Relaxed structures: F-43m GaN(110) on Fd-3m Si(110)

4 cells of GaN(110) on 3 of Si(110), with [1-10] along [1-1-2]; the film is strained by +4.6% and +4.6% in the plane and −1.9% along its normal. The learned potential PET-MAD placed the film on the substrate, for up to three pairs of terminations. DFT then relaxed up to 6 Å on each side of the interface, with the rest of the substrate held and the rest of the film rigid, and the same atoms of each slab alone.

The interface (48 Ga, 6 H, 48 N and 72 Si atoms), relaxed in r2SCAN+rVV10:
174
Lattice="3.8403 5.431 0 -7.6806 5.431 0 0 0 56" pbc="T T F"
H 0.008 2.223 7.46
H -5.749 4.58 7.46
H -1.909 4.58 7.46
H 1.932 4.58 7.46
H -3.832 7.654 7.46
H 0.008 7.654 7.46
Si 0.008 1.355 8.677
Si -5.753 5.451 8.676
Si -1.913 5.451 8.676
Si 1.927 5.451 8.676
Si -3.832 6.786 8.677
Si 0.008 6.786 8.677
Si -3.835 2.723 10.576
Si 0.006 2.723 10.576
Si -5.754 4.077 10.575
Si -1.914 4.077 10.575
Si 1.927 4.077 10.575
Si -3.835 8.154 10.576
Si 0.004 1.359 12.489
Si -5.758 5.435 12.49
Si -1.918 5.435 12.49
Si 1.922 5.435 12.49
Si -3.836 6.79 12.489
Si 0.004 6.79 12.489
Si -3.84 2.716 14.403
Si 0 2.716 14.403
Si -5.76 4.073 14.403
Si -1.92 4.073 14.403
Si 1.92 4.073 14.403
Si -3.84 8.146 14.403
Si 0 1.358 16.324
Si -5.76 5.431 16.324
Si -1.92 5.431 16.324
Si 1.92 5.431 16.324
Si -3.84 6.789 16.324
Si 0 6.789 16.324
Si -3.84 2.716 18.244
Si 0 2.716 18.244
Si -5.76 4.073 18.244
Si -1.92 4.073 18.244
Si 1.92 4.073 18.244
Si -3.84 8.146 18.244
Si 0 1.358 20.164
Si -5.76 5.431 20.164
Si -1.92 5.431 20.164
Si 1.92 5.431 20.164
Si -3.84 6.789 20.164
Si 0 6.789 20.164
Si -3.84 2.716 22.084
Si 0 2.716 22.084
Si -5.76 4.073 22.084
Si -1.92 4.073 22.084
Si 1.92 4.073 22.084
Si -3.84 8.146 22.084
Si 0 1.358 24.004
Si -5.76 5.431 24.004
Si -1.92 5.431 24.004
Si 1.92 5.431 24.004
Si -3.84 6.789 24.004
Si 0 6.789 24.004
Si -3.801 8.248 25.812
Si -0.065 2.749 25.918
Si -5.681 4.067 25.857
Si 1.892 4.07 25.941
Si -1.96 4.101 25.987
Si 0.018 8.081 26.01
Si -5.685 5.668 27.527
Si -3.721 6.934 27.683
Si -0.083 1.361 27.803
Si 1.879 5.328 27.938
Si -1.985 5.391 27.999
Si -0.035 6.722 28.01
Si -3.513 8.387 29.494
Si -6.042 4.943 29.628
Si 2.14 3.865 29.826
Si 0.838 1.787 29.943
Si -2.212 4.262 30.152
Si 0.333 7.613 30.186
Ga -3.07 7.043 31.412
Ga -1.71 1.245 31.493
Ga 0.02 4.061 31.476
N 2.071 4.645 31.453
N -3.082 5.055 31.535
N -0.977 7.727 31.475
N 0.156 2.004 31.565
Ga -4.978 4.293 31.553
Ga -4.334 9.53 32.938
N -6.23 4.84 33.012
Ga -6.236 6.835 32.988
N -4.283 7.546 32.964
Ga -0.375 6.893 33.124
N -2.374 2.152 33.154
Ga -2.331 4.179 33.157
N -0.5 4.892 33.155
Ga -1.345 1.448 34.618
N 0.543 2.148 34.583
Ga -5.279 4.157 34.603
Ga 0.566 4.164 34.604
N -3.392 4.863 34.626
N 2.454 4.857 34.551
Ga -3.346 6.877 34.575
N -1.459 7.579 34.602
N -4.298 7.585 36.145
Ga -4.27 9.601 36.137
N -2.374 2.146 36.161
Ga -2.354 4.163 36.162
N -6.228 4.87 36.159
N -0.453 4.862 36.154
Ga -6.18 6.886 36.151
Ga -0.436 6.88 36.152
Ga -1.391 1.454 37.703
N 0.504 2.151 37.703
Ga -5.231 4.17 37.703
Ga 0.529 4.17 37.703
N -3.336 4.866 37.703
N 2.424 4.866 37.703
Ga -3.311 6.885 37.703
N -1.416 7.582 37.703
N -2.376 2.151 39.262
Ga -2.351 4.17 39.262
N -6.216 4.866 39.262
N -0.456 4.866 39.262
Ga -6.191 6.885 39.262
Ga -0.431 6.885 39.262
N -4.296 7.582 39.262
Ga -4.271 9.601 39.262
Ga -1.391 1.454 40.821
N 0.504 2.151 40.821
Ga -5.231 4.17 40.821
Ga 0.529 4.17 40.821
N -3.336 4.866 40.821
N 2.424 4.866 40.821
Ga -3.311 6.885 40.821
N -1.416 7.582 40.821
N -2.376 2.151 42.38
Ga -2.351 4.17 42.38
N -6.216 4.866 42.38
N -0.456 4.866 42.38
Ga -6.191 6.885 42.38
Ga -0.431 6.885 42.38
N -4.296 7.582 42.38
Ga -4.271 9.601 42.38
Ga -1.391 1.454 43.939
N 0.504 2.151 43.939
Ga -5.231 4.17 43.939
Ga 0.529 4.17 43.939
N -3.336 4.866 43.939
N 2.424 4.866 43.939
Ga -3.311 6.885 43.939
N -1.416 7.582 43.939
N -2.368 2.144 45.493
Ga -2.342 4.163 45.467
N -6.208 4.86 45.493
N -0.448 4.86 45.493
Ga -6.183 6.879 45.467
Ga -0.422 6.879 45.467
N -4.288 7.575 45.493
Ga -4.263 9.594 45.467
Ga -1.373 1.439 47.104
N 0.49 2.159 47.07
Ga -5.213 4.155 47.104
Ga 0.547 4.155 47.104
N -3.35 4.874 47.07
N 2.41 4.874 47.07
Ga -3.293 6.87 47.104
N -1.43 7.59 47.07
Ga -2.155 4.027 48.35
Ga -5.996 6.743 48.35
Ga -0.235 6.743 48.35
Ga -4.076 9.458 48.35
N -2.431 2.186 48.549
N -6.271 4.901 48.549
N -0.511 4.901 48.549
N -4.351 7.617 48.549

The strained slab of F-43m GaN(110) alone (48 Ga and 48 N atoms), relaxed in r2SCAN+rVV10:
96
Lattice="3.8403 5.431 0 -7.6806 5.431 0 0 0 30.24" pbc="T T F"
N 0.464 2.311 6.612
N -3.376 5.026 6.612
N 2.384 5.027 6.612
N -1.456 7.742 6.612
Ga -1.185 1.44 6.808
Ga -5.025 4.155 6.808
Ga 0.736 4.155 6.808
Ga -3.105 6.871 6.808
N -2.381 2.286 8.094
Ga -2.324 4.282 8.063
N -6.221 5.002 8.094
N -0.461 5.002 8.094
Ga -6.164 6.998 8.063
Ga -0.403 6.998 8.063
N -4.301 7.717 8.094
Ga -4.244 9.713 8.063
Ga -1.374 1.575 9.694
N 0.522 2.271 9.676
Ga -5.214 4.29 9.694
Ga 0.546 4.29 9.694
N -3.319 4.987 9.676
N 2.442 4.987 9.676
Ga -3.294 7.006 9.694
N -1.398 7.702 9.676
N -2.366 2.277 11.229
Ga -2.341 4.296 11.223
N -6.206 4.992 11.229
N -0.446 4.992 11.229
Ga -6.181 7.011 11.223
Ga -0.421 7.011 11.223
N -4.286 7.708 11.229
Ga -4.261 9.727 11.223
Ga -1.378 1.579 12.783
N 0.518 2.275 12.783
Ga -5.218 4.294 12.783
Ga 0.542 4.294 12.783
N -3.323 4.991 12.783
N 2.438 4.991 12.783
Ga -3.298 7.009 12.783
N -1.403 7.706 12.783
N -2.363 2.275 14.342
Ga -2.338 4.294 14.342
N -6.203 4.991 14.342
N -0.443 4.991 14.342
Ga -6.178 7.009 14.342
Ga -0.418 7.01 14.342
N -4.283 7.706 14.342
Ga -4.258 9.725 14.342
Ga -1.378 1.579 15.901
N 0.518 2.275 15.901
Ga -5.218 4.294 15.901
Ga 0.542 4.294 15.901
N -3.323 4.991 15.901
N 2.438 4.991 15.901
Ga -3.298 7.009 15.901
N -1.403 7.706 15.901
N -2.363 2.275 17.46
Ga -2.338 4.294 17.46
N -6.203 4.991 17.46
N -0.443 4.991 17.46
Ga -6.178 7.009 17.46
Ga -0.418 7.01 17.46
N -4.283 7.706 17.46
Ga -4.258 9.725 17.46
Ga -1.378 1.579 19.019
N 0.518 2.275 19.019
Ga -5.218 4.294 19.019
Ga 0.542 4.294 19.019
N -3.323 4.991 19.019
N 2.438 4.991 19.019
Ga -3.298 7.009 19.019
N -1.403 7.706 19.019
Ga -2.329 4.288 20.547
Ga -6.169 7.003 20.547
Ga -0.409 7.003 20.547
Ga -4.249 9.719 20.547
N -2.355 2.268 20.573
N -6.195 4.984 20.573
N -0.435 4.984 20.573
N -4.275 7.699 20.573
Ga -1.359 1.564 22.184
N 0.503 2.283 22.15
Ga -5.2 4.279 22.184
Ga 0.561 4.279 22.184
N -3.337 4.998 22.15
N 2.424 4.998 22.15
Ga -3.28 6.995 22.184
N -1.417 7.714 22.15
Ga -2.142 4.152 23.43
Ga -5.983 6.867 23.43
Ga -0.222 6.867 23.43
Ga -4.062 9.583 23.43
N -2.417 2.31 23.629
N -6.258 5.026 23.629
N -0.497 5.026 23.629
N -4.338 7.741 23.629
